Relaxed crystal structures

NbCl5 (P-1), relaxed in r2SCAN+rVV10:
{"group": "P-1", "cell": {"a": 6.686, "b": 9.113, "c": 6.121, "alpha": 90.88, "beta": 116.09, "gamma": 108.88}, "sites": [["Nb", "2i", 0.2226, 0.2236, 0.1077], ["Cl", "2i", 0.1841, 0.9555, 0.2445], ["Cl", "2i", 0.5818, 0.333, 0.452], ["Cl", "2i", 0.1857, 0.4345, 0.9246], ["Cl", "2i", 0.3812, 0.1476, 0.8784], ["Cl", "2i", 0.0063, 0.2469, 0.3072]]}

NaNbCl6 (P21), relaxed in r2SCAN+rVV10:
{"group": "P2_1", "cell": {"a": 6.32, "b": 6.766, "c": 9.47, "beta": 91.4}, "sites": [["Na", "2a", 0.7041, 0.07, 0.0073], ["Nb", "2a", 0.761, 0.4735, 0.7301], ["Cl", "2a", 0.8811, 0.4433, 0.981], ["Cl", "2a", 0.6143, 0.5092, 0.5094], ["Cl", "2a", 0.4518, 0.292, 0.8085], ["Cl", "2a", 0.0613, 0.6556, 0.6883], ["Cl", "2a", 0.9196, 0.1738, 0.6856], ["Cl", "2a", 0.5811, 0.7694, 0.8082]]}

NbCl5 (P-1), relaxed in r2SCAN:
{"group": "P-1", "cell": {"a": 6.906, "b": 9.349, "c": 6.346, "alpha": 90.94, "beta": 115.99, "gamma": 109.21}, "sites": [["Nb", "2i", 0.2184, 0.2203, 0.1046], ["Cl", "2i", 0.1777, 0.9572, 0.2342], ["Cl", "2i", 0.5677, 0.3275, 0.4368], ["Cl", "2i", 0.1824, 0.4256, 0.9271], ["Cl", "2i", 0.3719, 0.1468, 0.8826], ["Cl", "2i", 0.0106, 0.2438, 0.2989]]}
